Relaxed point defects in CaSc2O4 (Pnma)

Each is one defect in a periodic cell, named by the atoms that it adds and removes. Nearby atoms may have rearranged, and its site needn't be the most stable one. Unless it was free, the lattice is the bulk crystal's, which may come from another functional.

One interstitial O atom (Ca16O65Sc32, charge -1, atomic moments summing to 0.9 μB), loosely relaxed in r2SCAN:
113
Lattice="-9.4396 -6.2749 0 9.4396 -6.2749 0 0 -6.2749 11.0948" pbc="T T T"
O -3.581 -8.627 0.271
O 5.877 -8.627 0.28
O -3.533 -5.477 0.278
O 5.906 -5.503 0.278
O 1.947 -2.351 0.619
O -0.767 -11.743 0.848
O -0.778 -8.627 0.849
O -0.767 -5.51 0.848
O -0.8 -2.351 0.84
Sc -5.504 -8.629 1.16
Sc 3.954 -8.627 1.2
Sc -5.482 -5.492 1.181
Sc 3.957 -5.489 1.182
Sc 0.651 -10.21 1.251
Sc -8.764 -7.101 1.261
Sc 0.649 -7.045 1.251
Sc 0.674 -3.877 1.261
Ca -2.422 -10.194 1.699
Ca -2.422 -7.061 1.699
Ca 7.041 -7.053 1.717
Ca -2.399 -3.927 1.716
O 1.955 -11.774 1.923
O 1.953 -8.627 1.928
O 1.954 -5.479 1.923
O -4.967 -10.181 2.402
O 4.495 -10.197 2.415
O -4.966 -7.075 2.402
O 4.495 -7.058 2.415
O -7.727 -8.628 2.552
O -0.348 -13.292 3.131
O -0.348 -3.961 3.131
O -0.22 -10.191 3.16
O -0.22 -7.062 3.16
O -2.792 -11.742 3.647
O -2.774 -8.626 3.636
O -2.793 -5.511 3.648
O 6.657 -8.627 3.658
Ca 2.292 -10.189 3.853
Ca 2.292 -7.065 3.853
Ca -7.11 -7.011 3.967
Ca 2.329 -3.971 3.968
Sc -4.07 -10.189 4.311
Sc 5.374 -10.191 4.313
Sc 8.686 -8.626 4.332
Sc -4.071 -7.062 4.31
Sc 5.374 -7.06 4.312
Sc -0.79 -11.759 4.372
Sc -0.769 -8.626 4.372
Sc -0.791 -5.492 4.372
O 3.959 -11.753 4.731
O -5.482 -8.627 4.745
O 3.944 -8.626 4.72
O 3.96 -5.501 4.731
O 1.142 -11.753 5.296
O -8.303 -8.628 5.324
O 1.159 -8.627 5.291
O 1.141 -5.503 5.295
O -1.188 -13.332 5.819
O -1.19 -10.185 5.822
O 8.251 -10.196 5.819
O -1.19 -7.067 5.822
O -3.975 -13.34 6.399
O -3.97 -10.194 6.396
O 5.464 -10.19 6.4
O -3.97 -7.061 6.396
Sc 0.739 -10.198 6.748
Sc 0.739 -7.056 6.749
Sc 0.727 -13.337 6.751
Sc -5.381 -11.771 6.816
Sc 4.059 -11.762 6.816
Sc -8.713 -10.193 6.751
Sc -5.386 -8.629 6.818
Sc 4.034 -8.629 6.812
Ca -2.323 -14.901 7.24
Ca -2.315 -11.761 7.26
Ca 7.124 -11.767 7.26
Ca -2.315 -8.626 7.255
O 2.745 -13.329 7.461
O -6.694 -10.203 7.461
O 2.744 -10.203 7.474
O 2.744 -7.053 7.474
O 0.164 -11.772 7.934
O 0.181 -8.627 7.941
O 0.163 -5.483 7.935
O 0.199 -14.903 7.962
O 4.962 -11.784 8.683
O -4.476 -11.746 8.682
O -4.526 -8.628 8.713
O 4.921 -8.627 8.698
O -1.966 -13.345 9.169
O -1.982 -10.185 9.182
O 7.474 -10.183 9.17
O -1.983 -7.067 9.181
Ca 2.405 -14.902 9.413
Ca -7.048 -11.756 9.408
Ca 2.391 -11.772 9.408
Ca 2.394 -8.627 9.459
Sc -0.678 -14.9 9.856
Sc -3.956 -13.322 9.899
Sc 5.477 -13.338 9.929
Sc -0.688 -11.762 9.868
Sc 8.752 -11.764 9.868
Sc -3.961 -10.191 9.929
Sc 5.484 -10.207 9.899
Sc -0.665 -8.624 9.853
O 0.694 -10.261 10.197
O 0.695 -6.992 10.198
O 0.75 -16.462 10.257
O 0.75 -13.343 10.258
O 3.542 -13.342 10.839
O -5.816 -13.229 10.77
O 3.624 -10.301 10.77
O -5.897 -10.188 10.84
